Relaxed point defects in Ca2HfO4 (Pbam)

Each is one defect in a periodic cell, named by the atoms that it adds and removes. Nearby atoms may have rearranged, and its site needn't be the most stable one. Unless it was free, the lattice is the bulk crystal's, which may come from another functional.

Pb in place of one Hf atom (Ca24Hf11O48Pb), loosely relaxed in r2SCAN:
84
Lattice="5.7093 0 9.7891 -5.7093 0 9.7891 5.7093 -9.8473 0" pbc="T T T"
O 4.903 -7.907 1.631
Hf 2.854 -4.922 1.63
O 0.807 -1.938 1.63
Pb 0.001 0 1.631
Ca 3.222 -8.081 3.286
O 4.147 -5.356 3.261
O 1.561 -4.489 3.261
Ca 2.485 -1.762 3.286
O 7.065 -9.4 3.372
O -1.354 -0.446 3.372
Hf 5.71 -9.846 4.938
O 4.932 -7.943 4.907
O 2.075 -6.819 4.893
Hf 2.853 -4.922 4.894
O 3.634 -3.026 4.893
O 0.777 -1.902 4.909
Ca 3.236 -8.071 6.533
Ca 0.382 -6.696 6.516
Ca 6.091 -6.696 6.534
O 4.147 -5.359 6.521
O 1.561 -4.485 6.523
Ca -0.383 -3.149 6.534
Ca 5.328 -3.149 6.517
Ca 2.474 -1.772 6.534
O 7.005 -9.412 6.555
O -1.295 -0.431 6.556
O 2.074 -6.813 8.148
Hf 2.855 -4.922 8.147
O 3.636 -3.031 8.147
Hf 5.71 -9.846 8.174
O 4.932 -7.945 8.163
O 7.785 -6.82 8.157
O -2.075 -3.026 8.158
O 0.777 -1.9 8.163
O 1.356 -9.402 9.679
O 4.354 -0.443 9.68
O 6.995 -9.408 9.798
Ca 3.247 -8.053 9.786
Ca 8.932 -8.082 9.764
Ca 0.388 -6.686 9.769
Ca 6.096 -6.697 9.792
O -1.562 -5.356 9.789
O 4.143 -5.361 9.787
O 1.566 -4.484 9.787
O 7.271 -4.488 9.789
Ca 5.321 -3.157 9.769
Ca -0.386 -3.147 9.793
Ca -3.223 -1.762 9.765
Ca 2.461 -1.791 9.786
O -1.286 -0.436 9.797
Hf 5.71 -9.845 11.423
O 4.933 -7.944 11.419
O 2.064 -6.819 11.42
O 7.792 -6.823 11.419
Hf 2.855 -4.922 11.421
O -2.082 -3.022 11.42
O 3.645 -3.025 11.419
O 0.776 -1.9 11.419
O 7 -9.409 13.043
Ca 6.096 -6.697 13.047
Ca -0.386 -3.147 13.047
O -1.29 -0.437 13.043
Ca 3.249 -8.052 13.054
Ca 0.387 -6.688 13.071
O 4.143 -5.362 13.052
O 1.565 -4.483 13.053
Ca 5.322 -3.154 13.07
Ca 2.461 -1.792 13.053
Hf 5.709 -9.846 14.661
O 4.933 -7.944 14.677
O 2.074 -6.813 14.692
Hf 2.855 -4.922 14.691
O 3.636 -3.031 14.692
O 0.777 -1.9 14.678
O 7.003 -9.413 16.283
Ca 3.236 -8.072 16.306
O 4.146 -5.359 16.317
O 1.563 -4.486 16.318
Ca 2.475 -1.774 16.305
O -1.293 -0.432 16.284
Hf 5.71 -9.846 17.901
O 4.933 -7.942 17.932
Hf 2.854 -4.923 17.947
O 0.777 -1.902 17.931

Pb in place of one Hf atom (Ca24Hf11O48Pb, charge +2), loosely relaxed in r2SCAN:
84
Lattice="5.7093 0 9.7891 -5.7093 0 9.7891 5.7093 -9.8473 0" pbc="T T T"
O 4.903 -8.021 1.626
Hf 2.853 -4.935 1.63
O 0.701 -2.018 1.63
Pb -0.3 -0.198 1.63
Ca 2.505 -1.78 3.217
Ca 3.217 -8.055 3.284
O 4.141 -5.378 3.252
O 1.56 -4.501 3.263
O -1.408 -0.455 3.44
O 0.793 -1.792 4.808
O 4.971 -7.989 4.861
O 2.076 -6.835 4.908
Hf 2.851 -4.934 4.885
O 3.625 -3.043 4.882
Hf -0.212 -0.068 5.124
O 6.938 -9.399 6.516
Ca 0.37 -6.719 6.529
Ca 6.079 -6.718 6.52
O 4.13 -5.393 6.519
O 1.556 -4.481 6.511
Ca 5.306 -3.212 6.486
Ca 2.418 -1.81 6.483
Ca 3.194 -8.031 6.572
Ca -0.403 -3.212 6.56
O -1.398 -0.432 6.619
O 7.786 -6.834 8.139
Hf 2.841 -4.916 8.144
O 3.651 -3.035 8.111
O 0.754 -1.89 8.121
Hf 5.742 -9.82 8.247
O 4.936 -7.938 8.161
O 2.05 -6.826 8.198
O -2.084 -3.041 8.166
O 4.304 -0.456 9.607
Ca 5.321 -3.213 9.747
O 7.02 -9.418 9.794
Ca 8.925 -8.057 9.762
Ca 3.328 -7.917 9.838
Ca 6.12 -6.662 9.784
Ca 0.366 -6.64 9.802
O -1.569 -5.376 9.794
O 4.124 -5.366 9.789
O 7.271 -4.5 9.785
O 1.573 -4.416 9.764
Ca -0.398 -3.134 9.787
Ca -3.202 -1.782 9.836
Ca 2.425 -1.844 9.761
O -1.251 -0.451 9.792
O 1.79 -9.447 10.691
O 4.993 -7.924 11.417
O 7.799 -6.827 11.417
O 2.037 -6.711 11.418
Hf 2.838 -4.859 11.419
O -2.083 -3.034 11.42
O 3.657 -2.971 11.418
O 0.773 -1.903 11.418
Hf 0.001 -0.011 11.418
O 1.755 -9.438 12.234
O 7.021 -9.417 13.04
Ca 3.331 -7.913 13.001
Ca 0.368 -6.647 13.034
O 4.124 -5.365 13.047
Ca -0.398 -3.134 13.049
O -1.251 -0.452 13.04
Ca 6.122 -6.663 13.051
O 1.573 -4.415 13.072
Ca 5.321 -3.212 13.091
Ca 2.426 -1.844 13.075
Hf 5.742 -9.82 14.584
O 2.049 -6.823 14.641
O 4.938 -7.937 14.676
Hf 2.84 -4.914 14.693
O 3.649 -3.034 14.726
O 0.754 -1.889 14.715
O -1.399 -0.433 16.215
O 6.936 -9.399 16.317
Ca 3.194 -8.03 16.263
O 4.13 -5.392 16.318
O 1.556 -4.48 16.327
Ca 2.418 -1.809 16.354
Hf -0.214 -0.068 17.709
Hf 2.851 -4.933 17.95
O 4.972 -7.99 17.977
O 0.796 -1.786 18.035

Pb in place of one Hf atom (Ca24Hf11O48Pb, charge -2), loosely relaxed in r2SCAN:
84
Lattice="5.7093 0 9.7891 -5.7093 0 9.7891 5.7093 -9.8473 0" pbc="T T T"
O 4.805 -7.638 1.63
Hf 2.851 -4.926 1.632
O 0.93 -2.242 1.631
Pb -0.024 -0.027 1.63
Ca 3.26 -8.092 3.287
O 4.153 -5.31 3.297
O 1.564 -4.559 3.298
Ca 2.457 -1.759 3.288
O 7.172 -9.439 3.608
O -1.485 -0.408 3.642
O 4.961 -7.917 4.947
O 2.098 -6.836 4.91
Hf 2.863 -4.932 4.901
O 3.618 -3.024 4.907
O 0.758 -1.939 4.941
Hf 0.002 -0.005 4.951
Ca 3.236 -8.115 6.541
Ca 0.393 -6.701 6.51
Ca 6.103 -6.702 6.541
O 4.162 -5.354 6.536
O 1.556 -4.502 6.538
Ca -0.387 -3.151 6.541
Ca 5.323 -3.152 6.509
Ca 2.481 -1.747 6.543
O 7.016 -9.424 6.638
O -1.299 -0.439 6.642
O 2.088 -6.815 8.138
O 7.807 -6.836 8.141
Hf 2.857 -4.93 8.149
O -2.091 -3.024 8.145
O 3.633 -3.049 8.139
O 4.935 -7.942 8.175
O 0.78 -1.914 8.178
Hf 0.004 -0.004 8.193
O 1.464 -9.438 9.444
O 4.225 -0.41 9.41
O 6.987 -9.384 9.824
Ca 3.244 -8.064 9.776
Ca 8.968 -8.094 9.763
Ca 0.365 -6.68 9.778
Ca 6.114 -6.728 9.793
O 4.148 -5.371 9.794
O -1.558 -5.311 9.753
O 7.274 -4.558 9.753
O 1.571 -4.487 9.795
Ca 5.359 -3.193 9.775
Ca -0.397 -3.139 9.792
Ca -3.25 -1.758 9.763
Ca 2.472 -1.798 9.773
O -1.279 -0.463 9.822
O 4.922 -7.95 11.42
O 2.072 -6.83 11.42
O 7.76 -6.808 11.419
Hf 2.862 -4.93 11.421
O -2.035 -3.054 11.419
O 3.652 -3.024 11.42
O 0.793 -1.905 11.419
Hf 0.001 -0.004 11.425
O 6.993 -9.383 13.016
Ca 6.115 -6.73 13.047
O 4.15 -5.371 13.045
O 1.57 -4.487 13.045
Ca -0.398 -3.137 13.048
O -1.285 -0.465 13.017
Ca 3.244 -8.066 13.064
Ca 0.365 -6.681 13.062
Ca 5.358 -3.195 13.064
Ca 2.471 -1.797 13.067
Hf 0.003 -0.004 14.638
O 4.935 -7.942 14.665
O 2.088 -6.814 14.701
Hf 2.858 -4.929 14.689
O 3.632 -3.048 14.7
O 0.78 -1.914 14.662
O 7.011 -9.425 16.2
O -1.295 -0.438 16.196
Ca 3.237 -8.114 16.299
O 4.161 -5.353 16.303
O 1.556 -4.503 16.301
Ca 2.48 -1.75 16.297
O 4.962 -7.917 17.894
Hf 2.863 -4.931 17.938
O 0.759 -1.939 17.898
Hf 0.003 -0.005 17.892

Pb in place of one Hf atom (Ca24Hf11O48Pb, charge +1, atomic moments summing to 0.8 μB), loosely relaxed in r2SCAN:
84
Lattice="5.7093 0 9.7891 -5.7093 0 9.7891 5.7093 -9.8473 0" pbc="T T T"
Pb -0.174 -0.119 1.489
O 4.872 -7.848 1.581
Hf 2.855 -4.942 1.625
O 0.786 -2.124 1.624
O 4.14 -5.373 3.249
Ca 2.499 -1.733 3.245
Ca 3.244 -8.065 3.25
O 1.555 -4.536 3.255
O 7.225 -9.295 3.362
O -1.357 -0.442 3.35
O 4.948 -7.963 4.87
O 2.077 -6.844 4.886
Hf 2.849 -4.94 4.872
O 3.627 -3.051 4.883
O 0.765 -1.89 4.865
Hf -0.101 -0.043 4.97
O 6.953 -9.404 6.518
Ca 3.211 -8.065 6.526
Ca 0.381 -6.724 6.51
Ca 6.071 -6.71 6.507
O 4.138 -5.389 6.506
O 1.551 -4.509 6.514
Ca -0.406 -3.185 6.517
Ca 5.31 -3.196 6.47
Ca 2.416 -1.818 6.494
O -1.339 -0.419 6.508
O 4.909 -7.933 8.146
O 7.787 -6.827 8.117
Hf 2.849 -4.947 8.125
O 3.651 -3.065 8.095
O -2.093 -3.025 8.147
O 0.721 -1.896 8.121
Hf 5.695 -9.826 8.171
O 2.059 -6.859 8.194
O 4.14 -0.433 9.439
Ca 8.908 -8.088 9.728
O 1.567 -4.437 9.743
Ca 5.315 -3.216 9.745
Ca 2.4 -1.855 9.73
O 6.946 -9.407 9.756
Ca 6.12 -6.69 9.764
Ca 0.335 -6.581 9.768
O 4.126 -5.39 9.779
O -1.574 -5.333 9.758
O 7.275 -4.496 9.759
Ca -0.397 -3.16 9.767
Ca -3.211 -1.875 9.839
O -1.364 -0.393 9.766
Ca 3.308 -7.964 9.853
O 4.983 -7.923 11.403
O 7.788 -6.825 11.389
O 2.025 -6.741 11.376
Hf 2.836 -4.874 11.405
O -2.062 -3.048 11.418
O 3.645 -2.992 11.384
O 0.762 -1.901 11.38
Hf -0.028 -0.014 11.386
O 2.169 -9.568 11.794
O 7.026 -9.406 12.992
Ca 3.323 -7.915 13.014
Ca 0.378 -6.69 13.034
Ca 6.12 -6.677 13.028
O 4.115 -5.366 13.031
O 1.564 -4.427 13.038
Ca -0.399 -3.111 13.041
Ca 2.459 -1.808 13.033
O -1.195 -0.508 13.041
Ca 5.327 -3.198 13.062
Hf 5.769 -9.819 14.56
O 4.95 -7.939 14.661
O 2.05 -6.781 14.666
Hf 2.831 -4.893 14.675
O 3.631 -3.018 14.691
O 0.79 -1.887 14.695
O -1.398 -0.449 16.145
Ca 3.182 -8.036 16.23
O 6.94 -9.404 16.295
O 4.134 -5.372 16.294
O 1.547 -4.46 16.315
Ca 2.442 -1.763 16.333
Hf -0.274 -0.074 17.685
O 4.976 -7.974 17.944
Hf 2.848 -4.926 17.92
O 0.797 -1.753 18.043

Pb in place of one Hf atom (Ca64Hf31O128Pb, charge -1, atomic moments summing to 0.9 μB), relaxed in r2SCAN:
224
Lattice="11.4187 -9.8473 0 11.4187 9.8473 0 0 -9.8473 13.0522" pbc="T T T"
O 15.566 -5.364 0
O 7.275 -4.49 0
O 12.985 -4.488 0
Ca 11.034 -3.151 0.002
Ca 16.741 -3.15 0
Ca 5.33 -3.146 0.002
Ca 8.187 -1.781 0.001
Ca 13.889 -1.78 0.004
O 4.45 -0.445 0.004
O 10.126 -0.439 0.01
O 12.712 0.438 0.01
O 18.388 0.444 0.004
Ca 8.95 1.779 0.004
Ca 14.651 1.78 0.001
Ca 6.097 3.149 0.001
Ca 11.805 3.15 0.003
Ca 17.508 3.145 0.002
O 9.853 4.487 0.001
O 15.563 4.489 0.001
O 7.273 5.363 0.001
Pb 11.419 -9.848 1.632
O 10.547 -7.777 1.632
O 7.766 -6.821 1.632
O 13.488 -6.834 1.631
Hf 8.575 -4.944 1.631
Hf 14.269 -4.932 1.631
O 3.654 -3.027 1.632
O 9.346 -3.035 1.631
O 15.052 -3.036 1.631
O 6.506 -1.897 1.632
O 12.2 -1.9 1.632
O 17.894 -1.899 1.632
Hf 5.723 -0.001 1.632
Hf 11.419 -0.001 1.632
Hf 17.116 0.001 1.632
O 4.944 1.898 1.632
O 10.638 1.899 1.632
O 16.332 1.896 1.632
O 7.786 3.035 1.632
O 13.492 3.034 1.632
Hf 8.569 4.931 1.632
Hf 14.264 4.943 1.632
O 9.351 6.833 1.632
O 12.291 7.776 1.631
Ca 8.939 -8.097 3.299
Ca 14.673 -8.055 3.278
Ca 6.089 -6.702 3.261
Ca 11.802 -6.695 3.287
Ca 17.516 -6.698 3.263
O 4.144 -5.358 3.263
O 15.566 -5.364 3.263
O 9.859 -5.343 3.277
O 7.275 -4.49 3.263
O 12.985 -4.488 3.263
O 18.691 -4.484 3.263
Ca 11.034 -3.151 3.26
Ca 16.741 -3.15 3.262
Ca 5.33 -3.146 3.261
Ca 8.187 -1.781 3.262
Ca 13.889 -1.78 3.26
Ca 19.584 -1.792 3.278
Ca 2.48 -1.75 3.298
O 4.45 -0.445 3.26
O 10.126 -0.439 3.253
O 15.821 -0.438 3.267
O 7.017 0.437 3.267
O 12.712 0.437 3.253
O 18.388 0.444 3.26
Ca 8.95 1.779 3.26
Ca 14.651 1.78 3.263
Ca 11.805 3.15 3.261
O 9.853 4.487 3.263
O 12.979 5.342 3.278
Ca 11.037 6.694 3.287
O 9.992 -10.282 3.526
O 12.846 -9.411 3.526
O 12.187 -11.767 4.934
Hf 11.419 -9.847 4.939
O 16.356 -7.951 4.899
O 10.652 -7.928 4.935
O 7.779 -6.821 4.902
O 13.502 -6.8 4.917
O 19.198 -6.827 4.892
Hf 2.857 -4.923 4.895
Hf 8.562 -4.925 4.895
Hf 14.276 -4.919 4.9
Hf 19.981 -4.929 4.9
O 3.64 -3.027 4.902
O 9.342 -3.027 4.896
O 15.06 -3.021 4.892
O 20.755 -3.047 4.917
O 6.499 -1.898 4.898
O 12.2 -1.902 4.883
O 17.901 -1.897 4.899
Hf 5.719 -0.002 4.893
Hf 11.419 -0.001 4.883
Hf 17.119 0.001 4.893
O 10.638 1.9 4.883
O 16.339 1.897 4.897
O 13.496 3.026 4.897
Ca 11.036 -12.998 6.545
Ca 8.193 -11.609 6.522
Ca 13.885 -11.618 6.542
O 15.844 -10.29 6.523
O 6.994 -9.406 6.523
Ca 8.953 -8.076 6.542
Ca 14.646 -8.086 6.522
Ca 6.091 -6.705 6.527
Ca 11.803 -6.696 6.546
Ca 17.507 -6.702 6.528
O 4.152 -5.359 6.529
O 9.854 -5.357 6.531
O 15.572 -5.351 6.526
O 21.27 -5.37 6.529
O 1.565 -4.491 6.532
O 7.268 -4.489 6.529
O 12.987 -4.478 6.529
O 18.685 -4.498 6.526
Ca 5.328 -3.143 6.527
Ca 11.035 -3.149 6.517
Ca 16.75 -3.146 6.528
Ca 8.185 -1.774 6.528
Ca 13.89 -1.777 6.517
O 10.121 -0.437 6.489
O 15.833 -0.436 6.532
O 7.006 0.435 6.532
O 12.717 0.435 6.488
Ca 8.948 1.776 6.516
Ca 14.653 1.773 6.528
Ca 11.803 3.148 6.518
O 10.12 -10.279 6.614
O 12.719 -9.416 6.614
O 12.199 -1.906 8.13
Hf 11.419 -0.001 8.129
O 10.639 1.904 8.13
O 9.34 -12.878 8.162
O 12.2 -11.753 8.185
O 6.496 -11.743 8.153
Hf 5.71 -9.848 8.158
Hf 11.419 -9.847 8.186
Hf 17.128 -9.848 8.158
O 4.924 -7.953 8.162
O 16.343 -7.953 8.153
O 10.639 -7.942 8.185
O 2.08 -6.817 8.153
O 7.779 -6.824 8.16
O 13.499 -6.817 8.163
O 19.198 -6.824 8.156
Hf 2.859 -4.923 8.156
Hf 8.56 -4.926 8.156
Hf 14.278 -4.923 8.16
Hf 19.979 -4.926 8.159
O 3.64 -3.024 8.16
O 9.339 -3.031 8.153
O 15.059 -3.024 8.156
O 6.496 -1.895 8.163
O 10.12 -0.433 9.701
O 12.718 0.431 9.702
Ca 11.802 -16.544 9.771
O 9.855 -15.204 9.783
O 12.987 -14.326 9.787
Ca 11.035 -12.996 9.797
Ca 8.185 -11.621 9.787
Ca 13.89 -11.624 9.799
O 4.426 -10.29 9.792
O 10.121 -10.284 9.827
O 15.833 -10.284 9.784
O 7.006 -9.412 9.784
O 12.718 -9.412 9.827
O 18.413 -9.406 9.792
Ca 3.226 -8.087 9.793
Ca 8.948 -8.071 9.799
Ca 14.653 -8.074 9.787
Ca 20.372 -8.077 9.773
Ca 6.088 -6.702 9.788
Ca 11.804 -6.699 9.798
Ca 17.51 -6.705 9.788
O 4.153 -5.351 9.789
O 9.851 -5.37 9.786
O 15.571 -5.359 9.786
O 7.266 -4.497 9.789
O 12.984 -4.491 9.784
O 18.687 -4.49 9.786
Ca 11.035 -3.152 9.77
Ca 5.331 -3.147 9.788
Ca 16.747 -3.143 9.788
Ca 8.193 -1.762 9.794
Ca 13.885 -1.772 9.773
O 13.502 -16.648 11.399
Hf 8.563 -14.772 11.42
Hf 14.276 -14.766 11.415
O 9.343 -12.874 11.419
O 15.059 -12.868 11.423
O 6.499 -11.745 11.418
O 12.2 -11.748 11.433
O 17.901 -11.744 11.417
Hf 5.719 -9.849 11.422
Hf 11.419 -9.848 11.432
Hf 17.119 -9.847 11.422
O 4.937 -7.951 11.416
O 16.339 -7.95 11.418
O 10.638 -7.947 11.433
O 22.07 -7.929 11.381
O 7.779 -6.827 11.423
O 13.496 -6.822 11.419
O 19.198 -6.821 11.413
Hf 8.562 -4.929 11.415
Hf 14.276 -4.924 11.421
O 9.337 -3.048 11.399
O 15.059 -3.027 11.414
O 12.186 -1.92 11.381
Hf 11.419 -0.001 11.377
O 21.41 -10.283 12.789
O 1.427 -9.412 12.79
Ca 11.801 -16.543 13.028
O 9.859 -15.191 13.038
Ca 2.48 -11.598 13.017
Ca 19.584 -11.64 13.037
O 15.821 -10.285 13.048
O 7.017 -9.41 13.048
Ca 3.254 -8.056 13.038
Ca 20.358 -8.098 13.017
O 12.979 -4.505 13.038
Ca 11.037 -3.153 13.028

P in place of one O atom (Ca24Hf12O47P, charge +1), loosely relaxed in r2SCAN:
84
Lattice="5.7093 0 9.7891 -5.7093 0 9.7891 5.7093 -9.8473 0" pbc="T T T"
Hf 2.871 -4.924 1.639
O 4.778 -8.019 1.698
O 0.7 -1.917 1.652
Hf -0.268 -0.117 1.796
Ca 2.424 -1.742 3.249
Ca 3.163 -8.063 3.325
O 4.149 -5.369 3.264
O 1.562 -4.486 3.254
O 6.872 -9.411 3.419
O -1.428 -0.469 3.437
O 4.88 -7.955 4.944
O 2.049 -6.797 4.907
Hf 2.859 -4.914 4.87
O 3.635 -3.015 4.873
O 0.736 -1.93 4.901
Hf -0.031 -0.013 4.982
O 7.043 -9.476 6.528
Ca 0.372 -6.708 6.476
Ca 6.083 -6.649 6.481
O 4.148 -5.3 6.525
O 1.563 -4.433 6.503
Ca -0.403 -3.146 6.526
Ca 5.324 -3.132 6.518
Ca 2.458 -1.791 6.492
Ca 3.217 -8.101 6.555
O -1.307 -0.458 6.626
O 5.091 -7.94 8.066
O 7.809 -6.806 8.129
O 2.089 -6.735 8.091
Hf 2.823 -4.847 8.092
O 0.837 -1.935 8.147
O -2.066 -3.028 8.156
O 3.674 -2.988 8.17
Hf 0.057 -0.031 8.167
Ca 3.634 -7.647 9.638
Ca 0.313 -6.622 9.671
O 7.065 -9.428 9.806
Ca 8.952 -8.067 9.788
Ca 6.235 -6.637 9.776
O 4.14 -5.361 9.797
O -1.577 -5.338 9.778
O 1.56 -4.511 9.804
O 7.282 -4.489 9.77
Ca -0.366 -3.113 9.79
Ca 5.38 -3.117 9.767
Ca -3.136 -1.769 9.831
Ca 2.482 -1.735 9.769
O -1.131 -0.566 9.767
O 4.446 -0.441 9.786
P 1.684 -8.977 10.41
O 1.899 -7.329 11.177
O 5.005 -7.947 11.412
O 7.783 -6.804 11.425
Hf 2.873 -4.812 11.394
O -2.072 -3.025 11.435
O 3.625 -3.021 11.419
O 0.821 -1.92 11.437
Hf 0.017 -0.022 11.394
Ca 3.208 -8.228 12.978
Ca 0.335 -6.839 13.037
Ca 6.062 -6.698 13.038
O 4.109 -5.385 12.977
O 1.538 -4.608 12.961
Ca -0.393 -3.177 13.045
O -1.294 -0.456 13.03
O 6.996 -9.437 13.069
Ca 5.331 -3.207 13.097
Ca 2.42 -1.79 13.104
O 4.891 -7.971 14.645
O 2.061 -6.853 14.632
Hf -0.008 0 14.634
Hf 2.836 -4.968 14.659
O 3.601 -3.073 14.665
O 0.759 -1.91 14.699
O 6.955 -9.382 16.287
Ca 3.201 -8.065 16.275
O 4.137 -5.374 16.272
O 1.562 -4.481 16.288
Ca 2.474 -1.771 16.33
O -1.296 -0.446 16.329
Hf 5.635 -9.818 17.86
O 4.903 -7.927 17.913
Hf 2.869 -4.915 17.918
O 0.856 -1.776 18.032

P in place of one O atom (Ca24Hf12O47P, charge +3), loosely relaxed in r2SCAN:
84
Lattice="5.7093 0 9.7891 -5.7093 0 9.7891 5.7093 -9.8473 0" pbc="T T T"
O 4.958 -8.002 1.604
Hf 2.874 -4.914 1.65
O 0.829 -1.797 1.556
Hf -0.173 -0.068 1.855
O 6.971 -9.432 3.249
Ca 3.214 -8.045 3.28
O 4.14 -5.382 3.283
O 1.572 -4.474 3.279
Ca 2.477 -1.788 3.258
O -1.351 -0.475 3.338
O 5.008 -7.951 4.845
O 2.074 -6.84 4.92
Hf 2.844 -4.941 4.891
O 3.648 -3.068 4.925
O 0.78 -1.916 4.882
Hf 0.061 -0.001 4.985
Ca 3.477 -7.936 6.437
O 7.024 -9.449 6.549
Ca 0.308 -6.704 6.483
Ca 6.152 -6.639 6.531
Ca -0.376 -3.176 6.538
Ca 5.367 -3.176 6.501
Ca 2.416 -1.826 6.504
O -1.264 -0.402 6.522
O 4.107 -5.445 6.573
O 1.559 -4.556 6.589
P 1.797 -8.919 8.219
O 5.054 -7.905 8.16
O 1.901 -7.217 8.191
O 7.804 -6.794 8.163
Hf 2.889 -4.839 8.162
O -2.054 -3.016 8.16
O 3.664 -3.039 8.169
O 0.78 -1.908 8.174
Hf -0.011 -0.008 8.195
O 1.567 -4.553 9.747
O 7.033 -9.447 9.806
Ca 8.901 -8.054 9.818
Ca 0.296 -6.669 9.825
Ca 6.189 -6.625 9.797
O -1.563 -5.35 9.802
O 4.113 -5.449 9.756
O 7.292 -4.461 9.798
Ca -0.361 -3.175 9.801
Ca 5.377 -3.156 9.827
Ca -3.159 -1.813 9.772
Ca 2.427 -1.807 9.832
Ca 3.555 -7.867 9.881
O 4.361 -0.47 9.882
O -1.263 -0.401 9.851
O 2.081 -6.864 11.378
O 7.806 -6.807 11.444
Hf 2.842 -4.941 11.445
O 3.663 -3.064 11.408
O -2.055 -3.026 11.431
O 0.789 -1.923 11.447
Hf 0.063 -0.005 11.411
O 5.035 -7.939 11.493
Ca 0.394 -6.708 13.041
O 4.139 -5.371 13.044
O 1.568 -4.483 13.04
O 7.014 -9.439 13.093
Ca 3.23 -8.071 13.051
Ca 6.098 -6.679 13.07
Ca -0.387 -3.169 13.065
Ca 5.325 -3.19 13.075
Ca 2.446 -1.829 13.088
O -1.286 -0.446 13.058
Hf -0.068 -0.015 14.585
O 4.926 -7.965 14.693
O 2.076 -6.813 14.664
Hf 2.863 -4.921 14.682
O 3.648 -3.035 14.698
O 0.797 -1.854 14.755
O -1.406 -0.486 16.203
Ca 3.176 -8.05 16.28
O 4.143 -5.36 16.314
O 1.575 -4.478 16.324
Ca 2.52 -1.767 16.336
O 6.963 -9.281 16.477
O 4.804 -8.031 17.935
Hf 2.881 -4.917 17.949
Hf -0.451 -0.159 17.925
O 0.752 -1.799 17.974

P in place of one O atom (Ca24Hf12O47P, charge +2, atomic moments summing to 0.6 μB), loosely relaxed in r2SCAN:
84
Lattice="5.7093 0 9.7891 -5.7093 0 9.7891 5.7093 -9.8473 0" pbc="T T T"
Hf 2.876 -4.916 1.632
O 0.728 -1.837 1.607
O 4.781 -8.018 1.662
Hf -0.391 -0.133 1.739
O 1.565 -4.484 3.249
Ca 2.458 -1.71 3.231
O 6.889 -9.342 3.319
Ca 3.16 -8.041 3.315
O 4.14 -5.366 3.264
O -1.432 -0.473 3.415
O 4.895 -7.948 4.92
O 2.055 -6.799 4.913
Hf 2.855 -4.909 4.881
O 3.635 -3.019 4.87
O 0.76 -1.894 4.863
Hf 5.69 -9.841 4.966
O 7.043 -9.456 6.506
Ca 3.233 -8.085 6.528
Ca 0.384 -6.707 6.511
Ca 6.089 -6.65 6.492
O 4.138 -5.328 6.529
O 1.56 -4.458 6.526
Ca 5.323 -3.161 6.504
Ca -0.394 -3.144 6.511
Ca 2.448 -1.813 6.483
O -1.286 -0.443 6.57
O 5.072 -7.933 8.065
O 7.809 -6.803 8.133
Hf 2.828 -4.893 8.111
O -2.06 -3.022 8.144
O 0.817 -1.927 8.139
O 2.086 -6.807 8.152
O 3.665 -3.024 8.171
Hf 0.056 -0.018 8.155
Ca 3.606 -7.742 9.652
Ca 0.305 -6.653 9.726
O -1.2 -0.482 9.735
O 4.404 -0.442 9.741
O 7.054 -9.433 9.783
Ca 8.922 -8.053 9.77
Ca 6.213 -6.633 9.78
O 4.128 -5.407 9.807
O -1.568 -5.343 9.773
O 1.561 -4.539 9.822
O 7.287 -4.474 9.772
Ca -0.365 -3.142 9.779
Ca 5.38 -3.137 9.755
Ca -3.151 -1.798 9.804
Ca 2.452 -1.764 9.758
P 1.786 -8.948 10.923
O 1.914 -7.265 11.312
O 5.024 -7.925 11.422
O 7.789 -6.794 11.419
Hf 2.887 -4.821 11.406
O -2.068 -3.013 11.424
O 3.649 -3.025 11.412
O 0.796 -1.913 11.416
Hf 0.003 -0.009 11.367
O 7.008 -9.439 13.044
Ca 6.098 -6.663 13.043
O 4.108 -5.408 12.991
O 1.551 -4.577 12.972
Ca -0.395 -3.175 13.041
O -1.268 -0.426 13.041
Ca 3.329 -8.102 13.087
Ca 0.324 -6.792 13.067
Ca 5.352 -3.19 13.088
Ca 2.412 -1.812 13.086
Hf 5.745 -9.843 14.605
O 4.947 -7.959 14.691
O 2.066 -6.842 14.652
Hf 2.839 -4.953 14.671
O 3.623 -3.07 14.657
O 0.768 -1.91 14.694
O 6.963 -9.406 16.315
Ca 3.21 -8.039 16.29
O 4.139 -5.376 16.284
O 1.567 -4.472 16.293
Ca 2.483 -1.771 16.314
O -1.33 -0.463 16.282
Hf -0.139 -0.04 17.773
Hf 2.873 -4.91 17.92
O 4.946 -7.973 17.954
O 0.84 -1.794 18.014
